Relaxed structures from a DFT study of the reaction AsH3(g) → AsH2* + H* (dissociative adsorption) at the two atoms of the upper terrace's last dimer (bare Si and bare Si) on clean Si(001)-2×1 with rebonded SB steps

They can include metastable forms and reference structures, such as a clean host or a free molecule. Learned potentials proposed many of the starting structures, and made any amorphous part.

A slab (AsH67Si204), relaxed in r2SCAN+rVV10 with the first 128 atoms held:
272
Lattice="15.3748 0 0 0 30.7495 0 0 0 25" pbc="T T F"
H 1.922 0.789 6
H 5.766 0.789 6
H 9.609 0.789 6
H 13.453 0.789 6
H 1.922 3.055 6
H 5.766 3.055 6
H 9.609 3.055 6
H 13.453 3.055 6
H 1.922 4.633 6
H 5.766 4.633 6
H 9.609 4.633 6
H 13.453 4.633 6
H 1.922 6.899 6
H 5.766 6.899 6
H 9.609 6.899 6
H 13.453 6.899 6
H 1.922 8.476 6
H 5.766 8.476 6
H 9.609 8.476 6
H 13.453 8.476 6
H 1.922 10.742 6
H 5.766 10.742 6
H 9.609 10.742 6
H 13.453 10.742 6
H 1.922 12.32 6
H 5.766 12.32 6
H 9.609 12.32 6
H 13.453 12.32 6
H 1.922 14.586 6
H 5.766 14.586 6
H 9.609 14.586 6
H 13.453 14.586 6
H 1.922 16.164 6
H 5.766 16.164 6
H 9.609 16.164 6
H 13.453 16.164 6
H 1.922 18.43 6
H 5.766 18.43 6
H 9.609 18.43 6
H 13.453 18.43 6
H 1.922 20.007 6
H 5.766 20.007 6
H 9.609 20.007 6
H 13.453 20.007 6
H 1.922 22.273 6
H 5.766 22.273 6
H 9.609 22.273 6
H 13.453 22.273 6
H 1.922 23.851 6
H 5.766 23.851 6
H 9.609 23.851 6
H 13.453 23.851 6
H 1.922 26.117 6
H 5.766 26.117 6
H 9.609 26.117 6
H 13.453 26.117 6
H 1.922 27.695 6
H 5.766 27.695 6
H 9.609 27.695 6
H 13.453 27.695 6
H 1.922 29.961 6
H 5.766 29.961 6
H 9.609 29.961 6
H 13.453 29.961 6
Si 1.922 1.922 6.968
Si 5.766 1.922 6.968
Si 9.609 1.922 6.968
Si 13.453 1.922 6.968
Si 1.922 5.766 6.968
Si 5.766 5.766 6.968
Si 9.609 5.766 6.968
Si 13.453 5.766 6.968
Si 1.922 9.609 6.968
Si 5.766 9.609 6.968
Si 9.609 9.609 6.968
Si 13.453 9.609 6.968
Si 1.922 13.453 6.968
Si 5.766 13.453 6.968
Si 9.609 13.453 6.968
Si 13.453 13.453 6.968
Si 1.922 17.297 6.968
Si 5.766 17.297 6.968
Si 9.609 17.297 6.968
Si 13.453 17.297 6.968
Si 1.922 21.14 6.968
Si 5.766 21.14 6.968
Si 9.609 21.14 6.968
Si 13.453 21.14 6.968
Si 1.922 24.984 6.968
Si 5.766 24.984 6.968
Si 9.609 24.984 6.968
Si 13.453 24.984 6.968
Si 1.922 28.828 6.968
Si 5.766 28.828 6.968
Si 9.609 28.828 6.968
Si 13.453 28.828 6.968
Si 0 1.922 8.327
Si 3.844 1.922 8.327
Si 7.687 1.922 8.327
Si 11.531 1.922 8.327
Si 0 5.766 8.327
Si 3.844 5.766 8.327
Si 7.687 5.766 8.327
Si 11.531 5.766 8.327
Si 0 9.609 8.327
Si 3.844 9.609 8.327
Si 7.687 9.609 8.327
Si 11.531 9.609 8.327
Si 0 13.453 8.327
Si 3.844 13.453 8.327
Si 7.687 13.453 8.327
Si 11.531 13.453 8.327
Si 0 17.297 8.327
Si 3.844 17.297 8.327
Si 7.687 17.297 8.327
Si 11.531 17.297 8.327
Si 0 21.14 8.327
Si 3.844 21.14 8.327
Si 7.687 21.14 8.327
Si 11.531 21.14 8.327
Si 0 24.984 8.327
Si 3.844 24.984 8.327
Si 7.687 24.984 8.327
Si 11.531 24.984 8.327
Si 0 28.828 8.327
Si 3.844 28.828 8.327
Si 7.687 28.828 8.327
Si 11.531 28.828 8.327
Si -0.001 3.834 9.616
Si 7.686 3.834 9.617
Si 3.842 3.854 9.614
Si 11.529 3.854 9.615
Si 0.012 11.528 9.624
Si 3.886 11.516 9.614
Si 7.695 11.531 9.612
Si 11.582 11.517 9.612
Si 0.012 26.907 9.618
Si 3.89 26.923 9.618
Si 7.7 26.907 9.618
Si 11.578 26.923 9.619
Si 3.854 15.375 9.675
Si 7.654 15.372 9.672
Si 11.541 15.375 9.675
Si 15.34 15.373 9.673
Si 3.873 19.218 9.716
Si 7.655 19.218 9.71
Si 11.56 19.218 9.717
Si 15.342 19.218 9.711
Si 3.852 23.06 9.673
Si 7.654 23.063 9.671
Si 11.541 23.06 9.674
Si 15.34 23.063 9.672
Si 3.841 7.71 9.782
Si 7.685 7.704 9.794
Si 11.529 7.709 9.781
Si 15.372 7.706 9.797
Si 3.84 30.737 9.793
Si 7.684 30.725 9.784
Si 11.527 30.737 9.793
Si 15.372 30.724 9.784
Si 1.922 3.845 10.94
Si 5.762 3.846 10.94
Si 9.608 3.845 10.94
Si 13.451 3.844 10.939
Si 1.956 11.486 10.893
Si 9.645 11.487 10.863
Si 1.954 26.946 10.887
Si 9.641 26.945 10.887
Si 5.793 11.563 10.956
Si 13.486 11.562 10.977
Si 1.907 15.351 10.965
Si 9.594 15.35 10.965
Si 1.916 19.216 11.012
Si 9.602 19.214 11.012
Si 1.906 23.079 10.965
Si 9.594 23.078 10.964
Si 5.802 26.867 10.97
Si 13.49 26.867 10.971
Si 5.75 15.401 11.081
Si 13.435 15.405 11.083
Si 5.748 23.026 11.078
Si 13.435 23.025 11.082
Si 1.924 7.738 11.23
Si 9.611 7.739 11.225
Si 5.758 7.755 11.226
Si 13.442 7.753 11.23
Si 5.768 19.215 11.184
Si 13.454 19.216 11.187
Si 1.911 30.703 11.229
Si 5.767 30.688 11.228
Si 9.598 30.702 11.229
Si 13.455 30.687 11.227
Si 1.928 13.383 12.211
Si 9.618 13.371 12.193
Si 1.926 25.049 12.203
Si 9.613 25.049 12.203
Si 1.901 17.262 12.313
Si 9.586 17.26 12.315
Si 1.902 21.168 12.314
Si 9.587 21.167 12.313
Si 5.734 13.436 12.355
Si 13.417 13.445 12.362
Si 5.733 24.985 12.356
Si 13.42 24.984 12.358
Si 1.814 2.012 12.459
Si 5.863 2.005 12.456
Si 9.501 2.011 12.458
Si 13.553 2.003 12.455
Si 2.03 5.681 12.457
Si 5.654 5.691 12.453
Si 9.717 5.683 12.456
Si 13.343 5.687 12.455
Si 5.657 9.826 12.532
Si 9.704 9.811 12.5
Si 1.999 28.644 12.539
Si 9.687 28.643 12.539
Si 2.016 9.79 12.552
Si 13.332 9.809 12.568
Si 5.774 17.249 12.556
Si 13.461 17.252 12.562
Si 5.775 21.18 12.555
Si 13.461 21.178 12.562
Si 5.66 28.625 12.552
Si 13.347 28.626 12.554
Si 3.84 2.909 13.197
Si 11.528 2.903 13.194
Si 7.683 4.794 13.182
Si 15.372 4.791 13.187
Si 7.68 27.732 13.347
Si 15.367 27.733 13.348
Si 7.691 10.657 13.414
Si 15.369 10.689 13.352
Si 3.807 12.913 13.621
Si 11.485 12.916 13.616
Si 0.034 13.148 13.572
Si 7.732 13.16 13.565
Si 0.037 25.277 13.571
Si 7.723 25.277 13.57
Si 3.801 25.505 13.614
Si 11.488 25.504 13.615
Si 0.107 17.097 13.837
Si 3.745 17.114 13.795
Si 7.789 17.101 13.838
Si 11.428 17.118 13.801
Si 0.107 21.33 13.838
Si 3.746 21.311 13.796
Si 7.791 21.333 13.835
Si 11.428 21.308 13.801
Si 7.681 2.568 13.898
Si 15.369 2.563 13.9
Si 3.844 5.141 13.912
Si 11.53 5.134 13.908
Si 3.833 10.421 14.009
Si 11.476 10.425 14.007
Si 3.813 27.996 13.987
Si 11.5 27.997 13.99
Si 2.878 14.93 14.402
Si 10.559 14.934 14.408
Si 2.876 23.491 14.405
Si 10.558 23.491 14.406
Si 2.921 19.212 14.542
Si 10.581 19.213 14.538
Si 0.699 19.214 14.805
Si 8.36 19.217 14.817
Si 0.653 15.013 15.019
Si 8.336 15.017 15.014
Si 0.653 23.413 15.02
Si 8.335 23.414 15.021
H 8.305 8.014 15.067
H 7.891 10.196 15.208
H 6.357 8.71 15.767
As 7.806 8.928 16.175

A slab (AsH67Si204), relaxed in r2SCAN+rVV10 with the first 128 atoms held:
272
Lattice="15.3748 0 0 0 30.7495 0 0 0 25" pbc="T T F"
H 1.922 0.789 6
H 5.766 0.789 6
H 9.609 0.789 6
H 13.453 0.789 6
H 1.922 3.055 6
H 5.766 3.055 6
H 9.609 3.055 6
H 13.453 3.055 6
H 1.922 4.633 6
H 5.766 4.633 6
H 9.609 4.633 6
H 13.453 4.633 6
H 1.922 6.899 6
H 5.766 6.899 6
H 9.609 6.899 6
H 13.453 6.899 6
H 1.922 8.476 6
H 5.766 8.476 6
H 9.609 8.476 6
H 13.453 8.476 6
H 1.922 10.742 6
H 5.766 10.742 6
H 9.609 10.742 6
H 13.453 10.742 6
H 1.922 12.32 6
H 5.766 12.32 6
H 9.609 12.32 6
H 13.453 12.32 6
H 1.922 14.586 6
H 5.766 14.586 6
H 9.609 14.586 6
H 13.453 14.586 6
H 1.922 16.164 6
H 5.766 16.164 6
H 9.609 16.164 6
H 13.453 16.164 6
H 1.922 18.43 6
H 5.766 18.43 6
H 9.609 18.43 6
H 13.453 18.43 6
H 1.922 20.007 6
H 5.766 20.007 6
H 9.609 20.007 6
H 13.453 20.007 6
H 1.922 22.273 6
H 5.766 22.273 6
H 9.609 22.273 6
H 13.453 22.273 6
H 1.922 23.851 6
H 5.766 23.851 6
H 9.609 23.851 6
H 13.453 23.851 6
H 1.922 26.117 6
H 5.766 26.117 6
H 9.609 26.117 6
H 13.453 26.117 6
H 1.922 27.695 6
H 5.766 27.695 6
H 9.609 27.695 6
H 13.453 27.695 6
H 1.922 29.961 6
H 5.766 29.961 6
H 9.609 29.961 6
H 13.453 29.961 6
Si 1.922 1.922 6.968
Si 5.766 1.922 6.968
Si 9.609 1.922 6.968
Si 13.453 1.922 6.968
Si 1.922 5.766 6.968
Si 5.766 5.766 6.968
Si 9.609 5.766 6.968
Si 13.453 5.766 6.968
Si 1.922 9.609 6.968
Si 5.766 9.609 6.968
Si 9.609 9.609 6.968
Si 13.453 9.609 6.968
Si 1.922 13.453 6.968
Si 5.766 13.453 6.968
Si 9.609 13.453 6.968
Si 13.453 13.453 6.968
Si 1.922 17.297 6.968
Si 5.766 17.297 6.968
Si 9.609 17.297 6.968
Si 13.453 17.297 6.968
Si 1.922 21.14 6.968
Si 5.766 21.14 6.968
Si 9.609 21.14 6.968
Si 13.453 21.14 6.968
Si 1.922 24.984 6.968
Si 5.766 24.984 6.968
Si 9.609 24.984 6.968
Si 13.453 24.984 6.968
Si 1.922 28.828 6.968
Si 5.766 28.828 6.968
Si 9.609 28.828 6.968
Si 13.453 28.828 6.968
Si 0 1.922 8.327
Si 3.844 1.922 8.327
Si 7.687 1.922 8.327
Si 11.531 1.922 8.327
Si 0 5.766 8.327
Si 3.844 5.766 8.327
Si 7.687 5.766 8.327
Si 11.531 5.766 8.327
Si 0 9.609 8.327
Si 3.844 9.609 8.327
Si 7.687 9.609 8.327
Si 11.531 9.609 8.327
Si 0 13.453 8.327
Si 3.844 13.453 8.327
Si 7.687 13.453 8.327
Si 11.531 13.453 8.327
Si 0 17.297 8.327
Si 3.844 17.297 8.327
Si 7.687 17.297 8.327
Si 11.531 17.297 8.327
Si 0 21.14 8.327
Si 3.844 21.14 8.327
Si 7.687 21.14 8.327
Si 11.531 21.14 8.327
Si 0 24.984 8.327
Si 3.844 24.984 8.327
Si 7.687 24.984 8.327
Si 11.531 24.984 8.327
Si 0 28.828 8.327
Si 3.844 28.828 8.327
Si 7.687 28.828 8.327
Si 11.531 28.828 8.327
Si 0 3.834 9.617
Si 7.686 3.834 9.615
Si 3.843 3.854 9.614
Si 11.529 3.854 9.615
Si 0.011 11.529 9.625
Si 3.886 11.516 9.614
Si 7.695 11.53 9.612
Si 11.581 11.515 9.615
Si 0.011 26.907 9.618
Si 3.89 26.923 9.619
Si 7.7 26.908 9.617
Si 11.577 26.923 9.618
Si 3.852 15.375 9.673
Si 7.654 15.373 9.67
Si 11.542 15.376 9.674
Si 15.34 15.373 9.674
Si 3.873 19.218 9.716
Si 7.656 19.218 9.709
Si 11.56 19.218 9.717
Si 15.341 19.218 9.712
Si 3.852 23.061 9.673
Si 7.653 23.063 9.671
Si 11.54 23.06 9.675
Si 15.34 23.062 9.673
Si 3.842 7.71 9.782
Si 7.685 7.704 9.795
Si 11.528 7.709 9.782
Si 15.372 7.706 9.797
Si 3.84 30.737 9.793
Si 7.685 30.724 9.784
Si 11.527 30.737 9.793
Si 15.372 30.724 9.784
Si 1.923 3.845 10.939
Si 5.765 3.845 10.939
Si 9.607 3.844 10.939
Si 13.45 3.844 10.939
Si 1.956 11.489 10.892
Si 9.641 11.485 10.867
Si 1.953 26.946 10.886
Si 9.641 26.945 10.886
Si 5.793 11.563 10.956
Si 13.486 11.564 10.98
Si 1.907 15.353 10.965
Si 9.595 15.355 10.96
Si 1.916 19.216 11.012
Si 9.602 19.215 11.012
Si 1.906 23.079 10.965
Si 9.593 23.078 10.965
Si 5.803 26.868 10.97
Si 13.489 26.864 10.971
Si 5.748 15.405 11.075
Si 13.435 15.406 11.084
Si 5.748 23.027 11.077
Si 13.435 23.024 11.083
Si 1.925 7.738 11.23
Si 9.611 7.737 11.227
Si 5.758 7.754 11.228
Si 13.442 7.753 11.231
Si 5.769 19.216 11.183
Si 13.453 19.215 11.189
Si 1.911 30.702 11.229
Si 5.768 30.689 11.227
Si 9.598 30.702 11.229
Si 13.455 30.686 11.227
Si 1.93 13.386 12.211
Si 9.612 13.378 12.184
Si 1.927 25.05 12.203
Si 9.612 25.049 12.202
Si 5.74 13.442 12.346
Si 1.902 17.263 12.313
Si 9.585 17.262 12.315
Si 1.903 21.168 12.314
Si 9.586 21.167 12.313
Si 13.415 13.448 12.365
Si 5.734 24.985 12.356
Si 13.42 24.983 12.36
Si 1.817 2.011 12.457
Si 5.867 2.005 12.456
Si 9.498 2.01 12.459
Si 13.55 2.002 12.454
Si 2.031 5.681 12.457
Si 5.657 5.688 12.453
Si 9.716 5.679 12.456
Si 13.342 5.687 12.455
Si 2.015 9.792 12.548
Si 5.659 9.826 12.535
Si 9.709 9.807 12.51
Si 1.999 28.644 12.538
Si 9.685 28.644 12.537
Si 13.333 9.809 12.571
Si 5.777 17.249 12.553
Si 13.458 17.25 12.566
Si 5.776 21.181 12.553
Si 13.459 21.178 12.564
Si 5.661 28.627 12.553
Si 13.347 28.623 12.552
Si 3.843 2.906 13.195
Si 11.527 2.903 13.194
Si 7.684 4.786 13.185
Si 15.372 4.796 13.186
Si 7.68 27.731 13.348
Si 15.368 27.732 13.347
Si 7.69 10.676 13.411
Si 15.369 10.691 13.351
Si 3.814 12.92 13.614
Si 11.476 12.921 13.612
Si 0.035 13.151 13.573
Si 7.733 13.159 13.557
Si 0.038 25.276 13.571
Si 7.723 25.277 13.572
Si 3.802 25.505 13.612
Si 11.485 25.5 13.615
Si 0.108 17.098 13.839
Si 3.748 17.117 13.793
Si 7.787 17.088 13.838
Si 11.423 17.114 13.805
Si 0.107 21.33 13.838
Si 3.748 21.311 13.796
Si 7.789 21.337 13.834
Si 11.425 21.306 13.803
Si 7.681 2.559 13.908
Si 15.369 2.569 13.891
Si 3.846 5.137 13.909
Si 11.53 5.132 13.907
Si 3.833 10.43 14.002
Si 11.481 10.431 14.01
Si 3.813 27.996 13.986
Si 11.499 27.992 13.982
Si 2.888 14.934 14.403
Si 10.536 14.931 14.409
Si 2.881 23.491 14.406
Si 10.549 23.489 14.404
Si 2.921 19.213 14.542
Si 10.582 19.211 14.542
Si 0.7 19.214 14.807
Si 8.36 19.214 14.798
Si 0.663 15.015 15.018
Si 8.315 15.007 15.041
Si 0.657 23.413 15.018
Si 8.327 23.415 15.031
H 8.007 9.83 15.058
H 6.128 10.321 16.136
As 7.535 9.927 16.568
H 7.98 11.375 16.642
